Relaxed point defects in CsLu2CuTeSe3 (Cmcm)

Each is one defect in a periodic cell, named by the atoms that it adds and removes. Nearby atoms may have rearranged, and its site needn't be the most stable one. Unless it was free, the lattice is the bulk crystal's, which may come from another functional.

One Se vacancy (Cs6Cu6Lu12Se17Te6, charge +2), loosely relaxed in r2SCAN+rVV10:
47
Lattice="-6.2305 -7.3143 0 6.2305 -7.3143 0 0 0 14.3161" pbc="T T T"
Te -2.069 -7.286 0.029
Te 2.064 -7.286 0.038
Lu 0.004 -9.412 0.57
Lu -4.178 -9.386 0.937
Lu 4.187 -9.389 0.935
Se -1.991 -11.043 1.519
Se 1.99 -11.048 1.514
Se 0 -3.842 1.526
Cs -0.002 -13.049 3.573
Cu -2.622 -10.111 3.572
Cu 2.621 -10.122 3.572
Se -4.232 -8.459 3.573
Se 4.229 -8.464 3.572
Cs -1.993 -5.901 3.573
Cs 1.999 -5.9 3.571
Cu 0 -2.51 3.572
Se 1.993 -11.052 5.63
Se -1.993 -11.046 5.626
Se 0.001 -3.845 5.619
Lu -4.18 -9.388 6.208
Lu 4.187 -9.391 6.209
Lu 0.005 -9.417 6.574
Te -2.069 -7.287 7.116
Te 2.065 -7.283 7.106
Te 0.001 -14.595 7.157
Lu -4.121 -5.237 8.116
Lu -0.004 -5.164 8.129
Lu 4.114 -5.242 8.115
Se -2.093 -3.447 8.675
Se 2.096 -3.449 8.673
Se -0.002 -10.845 8.785
Cu -0.006 -12.279 10.732
Cs -2.075 -8.797 10.732
Cs 2.073 -8.797 10.73
Se -4.12 -6.11 10.734
Se -0.002 -6.07 10.733
Se 4.115 -6.113 10.734
Cu -2.071 -4.776 10.732
Cu 2.067 -4.776 10.732
Cs -0.001 -1.502 10.731
Se -0.001 -10.847 12.679
Se -2.095 -3.447 12.788
Se 2.096 -3.447 12.788
Lu -0.004 -5.162 13.335
Lu -4.12 -5.239 13.352
Lu 4.111 -5.24 13.353
Te 0.002 -14.593 14.305

One Se vacancy (Cs6Cu6Lu12Se17Te6, charge -2), relaxed in r2SCAN+rVV10:
47
Lattice="-6.2305 -7.3143 0 6.2305 -7.3143 0 0 0 14.3161" pbc="T T T"
Te 2.057 -7.29 0.02
Te -2.062 -7.267 0.057
Lu -0.002 -9.374 0.926
Lu -4.135 -9.324 0.901
Lu 4.131 -9.333 0.9
Se -2.075 -11.165 1.561
Se 2.066 -11.166 1.561
Cu -0.007 -2.673 2.54
Cs -2.056 -5.755 3.543
Cs 2.053 -5.753 3.538
Cs -0.003 -13.167 3.576
Cu -2.069 -9.798 3.597
Cu 2.069 -9.798 3.596
Se 4.215 -8.652 3.583
Se -4.21 -8.641 3.588
Se 0 -8.515 3.605
Se -2.065 -11.173 5.655
Se 2.061 -11.173 5.656
Se 0.001 -3.843 5.661
Lu -4.157 -9.416 6.225
Lu 0.003 -9.398 6.229
Lu 4.168 -9.419 6.226
Te -2.087 -7.313 7.18
Te 2.085 -7.313 7.17
Te -0.002 -0.002 7.192
Lu -4.171 -5.216 8.148
Lu -0.006 -5.214 8.084
Lu 4.154 -5.214 8.149
Se -0.004 -10.752 8.726
Se -2.088 -3.462 8.725
Se 2.082 -3.459 8.729
Cu -0.007 -12.124 10.766
Cs -2.099 -8.824 10.797
Cs 2.088 -8.828 10.784
Se -4.158 -6.083 10.771
Se -0.004 -6.085 10.767
Se 4.145 -6.083 10.771
Cu -2.084 -4.812 10.798
Cu 2.073 -4.808 10.805
Cs -0.007 -1.51 10.785
Se -0.009 -10.737 12.786
Se -2.057 -3.456 12.847
Se 2.048 -3.455 12.854
Lu -0.004 -5.266 13.371
Lu -4.187 -5.242 13.442
Lu 4.167 -5.248 13.446
Te -0.006 -14.597 14.3

One Se vacancy (Cs6Cu6Lu12Se17Te6, charge -1, atomic moments summing to 0.5 μB), relaxed in r2SCAN+rVV10:
47
Lattice="-6.2305 -7.3143 0 6.2305 -7.3143 0 0 0 14.3161" pbc="T T T"
Te 2.055 -7.291 0.025
Te -2.061 -7.274 0.061
Lu -0.001 -9.392 0.949
Lu -4.145 -9.337 0.916
Lu 4.143 -9.342 0.919
Se -2.08 -11.157 1.561
Se 2.073 -11.159 1.561
Cu -0.002 -2.655 2.583
Cs -2.046 -5.76 3.541
Cs 2.04 -5.756 3.533
Cs -0.003 -13.163 3.578
Cu -2.072 -9.795 3.602
Cu 2.069 -9.797 3.601
Se -4.207 -8.631 3.587
Se 4.207 -8.638 3.586
Se 0 -8.517 3.604
Se -2.07 -11.172 5.656
Se 2.063 -11.173 5.657
Se -0.001 -3.841 5.656
Lu -4.158 -9.431 6.203
Lu 0.003 -9.418 6.207
Lu 4.164 -9.433 6.205
Te -2.088 -7.316 7.179
Te 2.083 -7.313 7.166
Te -0.004 -0.004 7.193
Lu -0.007 -5.206 8.08
Lu -4.171 -5.209 8.154
Lu 4.152 -5.205 8.155
Se -0.003 -10.762 8.715
Se -2.083 -3.474 8.714
Se 2.077 -3.469 8.717
Cu -0.006 -12.11 10.767
Cs -2.107 -8.82 10.798
Cs 2.099 -8.824 10.786
Se -4.157 -6.075 10.774
Se -0.004 -6.095 10.755
Se 4.145 -6.073 10.775
Cu -2.078 -4.804 10.793
Cu 2.067 -4.8 10.798
Cs -0.007 -1.498 10.783
Se -0.004 -10.742 12.797
Se -2.039 -3.471 12.858
Se 2.03 -3.47 12.864
Lu -0.007 -5.285 13.349
Lu -4.182 -5.226 13.436
Lu 4.166 -5.227 13.439
Te -0.004 -14.587 14.3

One Te vacancy (Cs6Cu6Lu12Se18Te5, charge +2), loosely relaxed in r2SCAN+rVV10:
47
Lattice="-6.2305 -7.3143 0 6.2305 -7.3143 0 0 0 14.3161" pbc="T T T"
Te -2.194 -7.308 0.001
Lu 0.002 -9.41 0.966
Lu -3.977 -9.597 1.082
Lu 3.984 -9.593 1.083
Se -1.986 -11.307 1.534
Se 1.99 -11.305 1.528
Se -0.003 -3.8 1.503
Cu -2.066 -9.871 3.55
Cu 2.074 -9.868 3.551
Se -4.129 -8.561 3.559
Se 0.002 -8.58 3.557
Se 4.135 -8.561 3.56
Cs -2.042 -5.832 3.615
Cs 2.045 -5.831 3.611
Cu 0.008 -2.512 3.575
Cs 0 -13.205 3.697
Se -2.082 -11.147 5.625
Se 2.08 -11.146 5.626
Se 0 -3.828 5.632
Lu -4.152 -9.411 6.239
Lu 0.003 -9.405 6.236
Lu 4.161 -9.411 6.239
Te -2.084 -7.313 7.157
Te 2.082 -7.315 7.157
Te -0.001 -0.001 7.157
Lu -4.162 -5.218 8.075
Lu -0.007 -5.223 8.078
Lu 4.15 -5.218 8.073
Se -0.002 -10.801 8.682
Se -2.082 -3.481 8.687
Se 2.079 -3.482 8.687
Cs -0.002 -1.427 10.618
Cu -0.008 -12.118 10.74
Cs -2.047 -8.797 10.703
Cs 2.04 -8.797 10.699
Se -4.136 -6.068 10.755
Se 4.127 -6.068 10.753
Se -0.004 -6.05 10.755
Cu -2.073 -4.76 10.763
Cu 2.064 -4.758 10.762
Se 0.002 -10.83 12.811
Se -1.991 -3.322 12.783
Se 1.985 -3.323 12.781
Lu -3.981 -5.034 13.228
Lu 3.971 -5.029 13.23
Lu -0.006 -5.218 13.347
Te 2.186 -7.32 14.314

One Te vacancy (Cs6Cu6Lu12Se18Te5, charge +1, atomic moments summing to 0.3 μB), loosely relaxed in r2SCAN+rVV10:
47
Lattice="-6.2305 -7.3143 0 6.2305 -7.3143 0 0 0 14.3161" pbc="T T T"
Te -2.155 -7.314 0.002
Lu 0.002 -9.377 0.949
Lu -4.061 -9.51 1.024
Lu 4.064 -9.507 1.024
Se -2.027 -11.216 1.522
Se 2.028 -11.218 1.521
Se -0.001 -3.831 1.514
Cs 0 -13.18 3.621
Cu -2.079 -9.844 3.558
Cu 2.082 -9.844 3.559
Se -4.145 -8.551 3.57
Se 0.001 -8.556 3.565
Se 4.148 -8.55 3.57
Cs -2.06 -5.823 3.602
Cs 2.061 -5.821 3.6
Cu 0.003 -2.516 3.575
Se -2.077 -11.157 5.621
Se 2.076 -11.158 5.621
Se 0 -3.842 5.631
Lu -4.151 -9.423 6.219
Lu 0.006 -9.42 6.212
Lu 4.159 -9.423 6.219
Te -2.082 -7.315 7.156
Te 2.078 -7.314 7.158
Te 0 0 7.158
Lu -4.161 -5.206 8.093
Lu -0.009 -5.21 8.101
Lu 4.148 -5.206 8.093
Se -0.001 -10.787 8.682
Se -2.079 -3.471 8.692
Se 2.074 -3.471 8.691
Cu -0.004 -12.112 10.738
Cs -2.063 -8.807 10.713
Cs 2.059 -8.807 10.711
Se -4.149 -6.078 10.743
Se -0.003 -6.073 10.748
Se 4.143 -6.077 10.743
Cs -0.002 -1.45 10.693
Cu -2.084 -4.784 10.755
Cu 2.077 -4.784 10.755
Se 0 -10.798 12.8
Se -2.03 -3.409 12.792
Se 2.026 -3.412 12.791
Lu -4.064 -5.122 13.29
Lu 4.059 -5.119 13.289
Lu -0.004 -5.252 13.364
Te 2.155 -7.317 14.314

One Cs vacancy (Cs5Cu6Lu12Se18Te6, charge -1), loosely relaxed in r2SCAN+rVV10:
47
Lattice="-6.2305 -7.3143 0 6.2305 -7.3143 0 0 0 14.3161" pbc="T T T"
Te 0.002 -0.005 0.004
Lu 0.006 -9.453 0.986
Lu -4.14 -9.419 0.984
Lu 4.16 -9.42 0.984
Se 0.004 -3.867 1.531
Se -2.061 -11.173 1.553
Se 2.068 -11.171 1.555
Cu -2.106 -9.782 3.574
Cu 2.127 -9.776 3.577
Se -4.208 -8.48 3.572
Se 0.007 -8.5 3.573
Se 4.221 -8.477 3.573
Cs -2.139 -5.814 3.57
Cs 2.147 -5.807 3.576
Cu 0.005 -2.525 3.572
Se -2.062 -11.178 5.589
Se 2.064 -11.173 5.593
Se 0.003 -3.872 5.613
Lu -0.003 -9.452 6.158
Lu -4.14 -9.424 6.157
Lu 4.163 -9.426 6.156
Te 0.005 -0.008 7.144
Te -2.082 -7.313 7.162
Te 2.082 -7.326 7.153
Lu -4.172 -5.221 8.076
Lu -0.005 -5.214 8.1
Lu 4.162 -5.217 8.076
Se 0.007 -10.785 8.672
Se -2.082 -3.476 8.667
Se 2.077 -3.475 8.67
Cu 0 -12.116 10.732
Cs -2.079 -8.83 10.731
Cs 2.079 -8.827 10.734
Se -4.152 -6.082 10.728
Se -0.001 -6.098 10.731
Se 4.152 -6.082 10.731
Cu -2.073 -4.8 10.731
Cu 2.07 -4.801 10.731
Cs 0.003 -1.502 10.731
Se 0.001 -10.774 12.781
Se -2.078 -3.473 12.79
Se 2.081 -3.472 12.79
Lu -4.172 -5.214 13.383
Lu -0.004 -5.21 13.362
Lu 4.164 -5.214 13.383
Te -2.075 -7.318 14.303
Te 2.08 -7.32 14.303

One Lu vacancy (Cs6Cu6Lu11Se18Te6, charge -3), loosely relaxed in r2SCAN+rVV10:
47
Lattice="-6.2305 -7.3143 0 6.2305 -7.3143 0 0 0 14.3161" pbc="T T T"
Lu -4.037 -9.404 0.907
Lu 4.045 -9.403 0.908
Se 0.002 -3.765 1.506
Se -2.161 -11.184 1.551
Se 2.161 -11.18 1.556
Cs 0.003 -13.042 3.484
Cs -2.003 -5.862 3.522
Cs 2.004 -5.86 3.527
Cu -2.075 -9.835 3.57
Cu 2.079 -9.83 3.568
Se 0 -8.599 3.631
Se -4.155 -8.51 3.585
Se 4.159 -8.505 3.586
Cu 0.002 -2.481 3.585
Se -2.112 -11.212 5.636
Se 2.113 -11.21 5.636
Se 0.001 -3.847 5.633
Lu 0.004 -9.443 6.12
Lu -4.126 -9.419 6.155
Lu 4.14 -9.42 6.156
Te 0.001 -0.001 7.133
Te -2.078 -7.319 7.186
Te 2.073 -7.325 7.186
Lu -0.009 -5.211 8.134
Lu -4.175 -5.213 8.155
Lu 4.153 -5.212 8.153
Se -0.003 -10.788 8.679
Se -2.074 -3.449 8.675
Se 2.067 -3.448 8.676
Se -4.148 -6.099 10.724
Se -0.002 -6.085 10.727
Se 4.14 -6.102 10.723
Cu -2.086 -4.808 10.717
Cu 2.081 -4.807 10.717
Cu -0.005 -12.095 10.771
Cs -2.048 -8.835 10.787
Cs 2.043 -8.837 10.793
Cs -0.004 -1.475 10.752
Se -0.002 -10.804 12.791
Se -2.042 -3.466 12.758
Se 2.042 -3.463 12.756
Lu -0.005 -5.285 13.442
Lu -4.182 -5.149 13.463
Lu 4.171 -5.149 13.454
Te -2.103 -7.263 14.253
Te 2.098 -7.255 14.255
Te 0.001 -0.018 14.314

One Lu vacancy (Cs6Cu6Lu11Se18Te6, charge -2, atomic moments summing to 0.8 μB), loosely relaxed in r2SCAN+rVV10:
47
Lattice="-6.2305 -7.3143 0 6.2305 -7.3143 0 0 0 14.3161" pbc="T T T"
Lu -4.062 -9.399 0.9
Lu 4.074 -9.391 0.905
Se -2.166 -11.201 1.539
Se 2.169 -11.189 1.541
Se 0.001 -3.782 1.511
Cs 0.005 -13.05 3.489
Cu -2.09 -9.861 3.521
Cu 2.088 -9.852 3.521
Cs -1.995 -5.871 3.538
Cs 1.992 -5.872 3.543
Se -0.003 -8.65 3.622
Se -4.153 -8.521 3.586
Se 4.155 -8.515 3.589
Cu 0 -2.486 3.571
Se -2.108 -11.196 5.632
Se 2.109 -11.192 5.633
Se 0.002 -3.837 5.633
Lu -4.131 -9.418 6.181
Lu 0.005 -9.438 6.161
Lu 4.15 -9.416 6.183
Te 0.005 -14.62 7.129
Te -2.08 -7.324 7.181
Te 2.073 -7.327 7.182
Lu -4.165 -5.211 8.135
Lu -0.01 -5.206 8.124
Lu 4.148 -5.214 8.134
Se -0.003 -10.802 8.688
Se -2.075 -3.453 8.68
Se 2.071 -3.455 8.679
Se -4.154 -6.083 10.721
Se -0.003 -6.081 10.726
Se 4.149 -6.087 10.721
Cu -2.085 -4.802 10.729
Cu 2.079 -4.805 10.728
Cs -0.001 -1.473 10.739
Cu -0.003 -12.065 10.832
Cs -2.051 -8.821 10.786
Cs 2.046 -8.823 10.792
Se -0.004 -10.783 12.841
Se -2.045 -3.452 12.757
Se 2.042 -3.456 12.755
Lu -0.009 -5.278 13.423
Lu -4.173 -5.159 13.422
Lu 4.163 -5.163 13.415
Te -2.113 -7.258 14.28
Te 2.104 -7.251 14.288
Te 0.002 -0.012 14.31

One interstitial Se atom (Cs6Cu6Lu12Se19Te6, charge -2), relaxed in r2SCAN+rVV10:
49
Lattice="-6.2305 -7.3143 0 6.2305 -7.3143 0 0 0 14.3161" pbc="T T T"
Te -2.081 -7.185 0.11
Lu -4.158 -9.338 0.91
Lu 0.006 -9.343 0.904
Lu 4.152 -9.247 0.951
Se 4.168 -6.665 1.433
Se 2.075 -11.093 1.52
Se -0.004 -3.765 1.526
Se -2.075 -10.866 1.568
Cu 2.033 -9.837 3.617
Se -4.166 -8.475 3.626
Se 0.02 -8.477 3.622
Cs 2.025 -5.764 3.646
Cs -2.069 -5.735 3.589
Cu 0.052 -2.521 3.637
Cs 0.056 -13.081 3.665
Cu -2.073 -9.714 3.69
Se 4.153 -8.689 3.798
Se -2.075 -11.166 5.663
Se 2.057 -11.17 5.695
Se 0.025 -3.855 5.703
Lu -4.126 -9.41 6.2
Lu -0.006 -9.41 6.195
Lu 4.161 -9.451 6.298
Te -2.074 -7.316 7.196
Te 2.075 -7.319 7.176
Te 0.007 -0.008 7.179
Lu -4.186 -5.222 8.134
Lu 0.02 -5.225 8.139
Lu 4.153 -5.252 8.172
Se -0.039 -10.791 8.694
Se -2.078 -3.516 8.704
Se 2.122 -3.484 8.698
Cs 2.035 -8.884 10.622
Cs 0.041 -1.575 10.603
Cu -0.022 -12.172 10.727
Se 4.153 -6.174 10.741
Se -4.139 -6.086 10.701
Se -0.014 -6.089 10.707
Cu 2.096 -4.851 10.739
Cu -2.077 -4.804 10.764
Cs -2.08 -8.813 10.857
Se -0.043 -10.867 12.795
Se 2.13 -3.563 12.815
Se -2.069 -3.405 12.765
Lu -4.134 -5.192 13.359
Lu -0.024 -5.205 13.364
Lu 4.168 -5.353 13.493
Te -5.887 -7.511 13.786
Te 1.747 -7.514 13.809

One interstitial Se atom (Cs6Cu6Lu12Se19Te6, charge -1, atomic moments summing to 0.6 μB), relaxed in r2SCAN+rVV10:
49
Lattice="-6.2305 -7.3143 0 6.2305 -7.3143 0 0 0 14.3161" pbc="T T T"
Te -2.079 -7.24 0.04
Lu 4.147 -9.514 1.035
Lu -4.103 -9.363 0.966
Lu -0.041 -9.364 0.966
Se 4.162 -6.867 1.077
Se 2.014 -11.172 1.558
Se -2.07 -11.002 1.586
Se 0.058 -3.844 1.557
Cs -0.033 -13.154 3.599
Cu 2.032 -9.857 3.618
Se -4.165 -8.494 3.63
Se 0.021 -8.493 3.631
Cs -2.069 -5.789 3.586
Cs 2.111 -5.834 3.587
Cu 0.05 -2.54 3.623
Cu -2.073 -9.731 3.659
Se 4.154 -8.691 3.754
Se -2.075 -11.162 5.653
Se 2.052 -11.196 5.673
Se 0.031 -3.881 5.678
Lu -4.14 -9.418 6.216
Lu 0.003 -9.417 6.216
Lu 4.163 -9.473 6.29
Te -2.081 -7.315 7.19
Te 2.085 -7.322 7.173
Te -0.001 -0.01 7.176
Lu -4.176 -5.217 8.129
Lu 0.011 -5.222 8.131
Lu 4.149 -5.226 8.137
Se -0.023 -10.783 8.702
Se -2.075 -3.488 8.718
Se 2.101 -3.471 8.702
Cs 2.04 -8.813 10.675
Se -4.139 -6.052 10.724
Se -0.014 -6.056 10.728
Se 4.155 -6.126 10.748
Cs 0.042 -1.503 10.676
Cu -0.016 -12.125 10.752
Cs -2.079 -8.778 10.795
Cu -2.077 -4.771 10.79
Cu 2.09 -4.811 10.754
Se -0.005 -10.77 12.788
Se 2.091 -3.467 12.797
Se -2.068 -3.33 12.779
Lu -0.05 -5.151 13.36
Lu 4.163 -5.177 13.353
Lu -4.103 -5.137 13.354
Te -5.796 -7.407 13.976
Te 1.658 -7.42 13.996

One interstitial Te atom (Cs6Cu6Lu12Se18Te7, charge -2), relaxed in r2SCAN+rVV10:
49
Lattice="-6.2305 -7.3143 0 6.2305 -7.3143 0 0 0 14.3161" pbc="T T T"
Te -2.075 -7.32 0.054
Lu -4.128 -9.466 0.941
Lu -0.009 -9.46 0.936
Lu 4.159 -9.425 0.857
Se -2.072 -11.249 1.417
Se 2.075 -11.166 1.358
Se 0.002 -3.849 1.359
Cs -2.073 -5.674 3.191
Cs 0.169 -13.24 3.407
Cu 2.105 -9.867 3.444
Cs 1.91 -5.925 3.403
Cu -0.013 -2.538 3.434
Cu -2.073 -9.86 3.453
Se -4.13 -8.611 3.497
Se -0.011 -8.617 3.497
Se 4.156 -8.538 3.456
Te -2.078 -11.531 5.383
Se 2.019 -11.129 5.528
Se 0.052 -3.812 5.515
Lu 4.153 -9.502 6.118
Te -2.07 -6.934 6.226
Lu -4.049 -9.4 6.324
Lu -0.107 -9.384 6.317
Te 2.105 -7.402 7.119
Te -0.024 -0.096 7.108
Lu -4.026 -5.501 7.896
Lu -0.13 -5.478 7.883
Lu -2.076 -12.156 8.235
Se -2.075 -9.348 8.202
Se 0.425 -11.018 8.641
Se -2.08 -3.626 8.578
Se 1.655 -3.703 8.66
Cs 2.123 -8.88 10.609
Cu -2.081 -4.939 10.637
Cs -0.057 -1.566 10.611
Cu 0.043 -12.208 10.694
Se -4.127 -6.263 10.657
Se -0.034 -6.26 10.66
Se 4.153 -6.116 10.693
Cu 2.031 -4.905 10.708
Cs -2.076 -8.878 11.232
Se -2.078 -3.543 12.673
Se 0.053 -10.899 12.756
Se 2.025 -3.581 12.76
Lu -4.129 -5.311 13.217
Lu -0.033 -5.308 13.213
Lu 4.147 -5.3 13.286
Te 2.06 -7.395 14.181
Te 0.019 -0.081 14.183

One interstitial Te atom (Cs6Cu6Lu12Se18Te7, charge -1, atomic moments summing to 0.6 μB), loosely relaxed in r2SCAN+rVV10:
49
Lattice="-6.2305 -7.3143 0 6.2305 -7.3143 0 0 0 14.3161" pbc="T T T"
Lu -4.127 -9.5 0.904
Lu -0.014 -9.5 0.9
Lu 4.157 -9.45 0.866
Se -2.075 -11.271 1.434
Se 2.072 -11.188 1.383
Se 0.003 -3.869 1.385
Cs -2.076 -5.75 3.172
Cs 0.149 -13.248 3.412
Cu -2.071 -9.87 3.442
Cs 1.93 -5.93 3.41
Cu 2.096 -9.877 3.465
Se -4.124 -8.604 3.478
Se -0.014 -8.609 3.472
Se 4.157 -8.561 3.475
Cu 0.001 -2.547 3.458
Te -2.077 -11.507 5.405
Se 0.034 -3.825 5.538
Se 2.026 -11.137 5.551
Lu 4.148 -9.475 6.131
Lu -4.111 -9.409 6.192
Lu -0.059 -9.371 6.19
Te -2.046 -6.737 6.295
Te 2.087 -7.379 7.132
Te 0.003 -0.075 7.118
Se -2.095 -8.959 7.965
Lu -4.087 -5.373 8
Lu -0.055 -5.344 8
Lu 4.156 -5.081 8.183
Se -2.075 -3.545 8.62
Se 0.227 -10.968 8.681
Se 1.865 -3.647 8.706
Cu -2.082 -4.917 10.641
Cu 0.035 -12.272 10.708
Cs 2.088 -8.905 10.652
Se -4.111 -6.266 10.661
Se -0.053 -6.267 10.663
Se 4.152 -6.188 10.708
Cu 2.029 -4.973 10.722
Cs -0.021 -1.588 10.657
Cs -2.073 -8.979 11.078
Se 0.04 -10.927 12.749
Se -2.078 -3.559 12.693
Se 2.039 -3.611 12.752
Lu -4.131 -5.325 13.243
Lu -0.033 -5.321 13.243
Lu 4.148 -5.335 13.302
Te 2.056 -7.418 14.199
Te 0.022 -0.102 14.203
Te -2.078 -7.389 14.278

One interstitial Cs atom (Cs7Cu6Lu12Se18Te6, charge +1), loosely relaxed in r2SCAN+rVV10:
49
Lattice="-6.2305 -7.3143 0 6.2305 -7.3143 0 0 0 14.3161" pbc="T T T"
Te -2.004 -7.215 0.005
Te -0.007 -14.548 0.065
Lu 0.233 -9.24 0.817
Lu -4.078 -9.279 0.927
Lu 4.325 -9.522 0.968
Se -1.852 -10.814 1.289
Se 2.152 -11.116 1.498
Se 0.201 -3.9 1.604
Cs 3.015 -5.993 2.292
Cu -2.098 -9.849 3.522
Se 0.008 -8.607 3.515
Cs 0.107 -13.048 3.589
Cu 2.122 -9.79 3.571
Se 4.239 -8.603 3.633
Se -4.111 -8.486 3.574
Cs -2.094 -5.739 3.557
Cu 0.111 -2.543 3.631
Cs 1.232 -5.983 4.836
Se -2.188 -11.21 5.548
Se 2.087 -11.117 5.648
Se -0.138 -3.505 5.863
Lu -0.071 -9.516 6.185
Lu -4.137 -9.28 6.222
Lu 4.017 -9.236 6.324
Te 0.01 -14.528 7.141
Te -1.993 -7.235 7.087
Te 2.033 -7.453 7.641
Lu -4.152 -5.189 8.117
Lu 4.15 -5.194 8.104
Lu -0.018 -5.128 8.279
Se -0.022 -10.775 8.664
Se -2.094 -3.444 8.743
Se 2.116 -3.417 8.685
Cu 0.019 -12.135 10.694
Cs 2.115 -8.951 10.729
Cs -2.029 -8.768 10.721
Se -4.113 -6.08 10.733
Se 4.171 -6.101 10.678
Cu 2.118 -4.751 10.731
Cs 0.034 -1.458 10.743
Se 0.057 -6.096 10.786
Cu -2.024 -4.81 10.77
Se 0.101 -10.763 12.717
Se -1.971 -3.455 12.805
Se 2.116 -3.418 12.778
Lu 4.243 -5.124 13.185
Lu -4.082 -5.191 13.35
Lu 0.075 -5.201 13.359
Te 2.198 -7.459 13.813

One interstitial Lu atom (Cs6Cu6Lu13Se18Te6, charge +3), loosely relaxed in r2SCAN+rVV10:
49
Lattice="-6.2305 -7.3143 0 6.2305 -7.3143 0 0 0 14.3161" pbc="T T T"
Lu -2.066 -2.504 0.932
Lu -4.16 -9.434 0.962
Lu 0.012 -9.426 0.957
Se -2.074 -11.241 1.525
Se 2.007 -11.277 1.551
Se 0.075 -3.975 1.552
Lu 4.142 -6.562 1.811
Cu 2.055 -9.841 3.535
Se -4.139 -8.581 3.546
Se -0.008 -8.579 3.546
Se 4.163 -8.552 3.539
Cu 0.044 -2.54 3.543
Cu -2.073 -9.831 3.581
Cs -2.074 -5.847 3.621
Cs 0.258 -13.084 3.902
Cs 1.823 -5.774 3.915
Se -2.072 -11.145 5.61
Se 2.148 -11.04 5.664
Se -0.07 -3.73 5.666
Lu -4.137 -9.382 6.253
Lu -0.002 -9.374 6.252
Lu 4.159 -9.337 6.397
Te -2.076 -7.278 7.135
Te -6.209 -7.3 7.22
Te 2.064 -7.302 7.231
Lu -4.15 -5.183 8.112
Lu -0.007 -5.185 8.114
Lu 4.152 -5.177 8.058
Se 0.002 -10.766 8.673
Se -2.073 -3.46 8.743
Se 2.08 -3.452 8.675
Cu 0 -12.094 10.718
Cs -2.072 -8.781 10.678
Cs 2.079 -8.795 10.703
Se -4.168 -6.091 10.731
Se 0.016 -6.093 10.731
Se 4.154 -6.091 10.656
Cu -2.076 -4.848 10.743
Cu 2.077 -4.779 10.722
Cs -0.001 -1.476 10.707
Se -2.072 -3.467 12.74
Se 0.061 -10.721 12.763
Se 2.017 -3.407 12.764
Lu 4.154 -5.012 13.056
Lu -4.128 -5.221 13.296
Lu -0.03 -5.228 13.297
Te -2.083 -7.365 14.295
Te 2.136 -7.35 14.275
Te 6.175 -7.338 14.294

One interstitial Lu atom (Cs6Cu6Lu13Se18Te6, charge +2, atomic moments summing to 0.6 μB), loosely relaxed in r2SCAN+rVV10:
49
Lattice="-6.2305 -7.3143 0 6.2305 -7.3143 0 0 0 14.3161" pbc="T T T"
Lu 4.167 -9.726 0.932
Lu -4.157 -9.44 0.954
Lu 0.014 -9.435 0.954
Se -2.074 -11.256 1.528
Se 2.011 -11.267 1.548
Se 0.074 -3.964 1.546
Lu 4.144 -6.656 1.76
Cu 2.05 -9.84 3.533
Cu 0.048 -2.536 3.533
Cu -2.072 -9.837 3.565
Se -4.135 -8.568 3.555
Se -0.01 -8.567 3.557
Se 4.164 -8.558 3.612
Cs -2.074 -5.831 3.605
Cs 0.234 -13.09 3.876
Cs 1.849 -5.78 3.886
Se -2.073 -11.14 5.616
Se 2.138 -11.054 5.667
Se -0.058 -3.742 5.666
Lu -4.141 -9.376 6.238
Lu 0.002 -9.371 6.239
Lu 4.161 -9.338 6.379
Te -2.078 -7.273 7.132
Te 0.022 -14.601 7.213
Te 2.065 -7.291 7.221
Lu -4.153 -5.182 8.12
Lu -0.006 -5.184 8.119
Lu 4.151 -5.174 8.076
Se 0.001 -10.759 8.676
Se -2.074 -3.456 8.737
Se 2.079 -3.443 8.675
Cu -0.002 -12.095 10.721
Cs -2.074 -8.781 10.692
Cs 2.083 -8.796 10.721
Se -4.17 -6.091 10.727
Se 0.015 -6.092 10.724
Se 4.152 -6.086 10.673
Cu -2.077 -4.847 10.739
Cu 2.077 -4.78 10.721
Cs -0.008 -1.479 10.722
Se -2.075 -3.478 12.744
Se 0.05 -10.731 12.764
Se 2.026 -3.414 12.762
Lu 4.149 -5.032 13.121
Lu -4.131 -5.22 13.317
Lu -0.027 -5.225 13.313
Te 2.06 -7.351 14.245
Te -2.078 -7.367 14.304
Te 0.02 -0.034 14.26

Se in place of one Cs atom (Cs5Cu6Lu12Se19Te6, charge +1), loosely relaxed in r2SCAN+rVV10:
48
Lattice="-6.2305 -7.3143 0 6.2305 -7.3143 0 0 0 14.3161" pbc="T T T"
Te 6.155 -7.259 0.082
Lu -4.268 -9.384 0.755
Lu 4.066 -9.461 0.956
Lu -0.014 -9.419 0.956
Se -2.195 -11.041 1.529
Se -0.03 -3.862 1.472
Se 1.981 -11.228 1.579
Se 4.191 -8.531 3.543
Cu -0.061 -2.612 3.533
Cu -1.725 -9.979 3.579
Cu 2.159 -9.818 3.563
Se -4.251 -8.582 3.58
Se 0.083 -8.477 3.58
Cs -2.047 -5.812 3.56
Cs 2.181 -5.803 3.552
Se -5.409 -6.555 4.302
Se -2.045 -11.16 5.608
Se 2.032 -11.111 5.638
Se 0.021 -3.85 5.624
Lu 4.103 -9.449 6.1
Lu -4.088 -9.486 6.242
Lu 0.017 -9.35 6.201
Te 0.057 -14.486 6.726
Te -2.116 -7.286 7.145
Te 2.126 -7.289 7.193
Lu -0.025 -5.217 8.092
Lu -4.096 -5.077 8.14
Lu 4.072 -5.085 8.127
Se -0.015 -10.743 8.675
Se -2.031 -3.368 8.664
Se 2.022 -3.383 8.705
Cu -0.034 -12.09 10.714
Se -4.187 -6.061 10.7
Se -0.043 -6.068 10.701
Se 4.126 -6.063 10.696
Cu -2.123 -4.759 10.687
Cu 2.039 -4.812 10.674
Cs -2.086 -8.795 10.751
Cs 2.037 -8.799 10.761
Cs -0.044 -1.458 10.801
Se 2.025 -3.49 12.723
Se -0.052 -10.787 12.797
Se -2.123 -3.482 12.777
Lu -0.067 -5.25 13.346
Lu -4.208 -5.203 13.388
Lu 4.114 -5.211 13.374
Te -2.141 -7.313 14.308
Te 2.033 -7.313 14.295
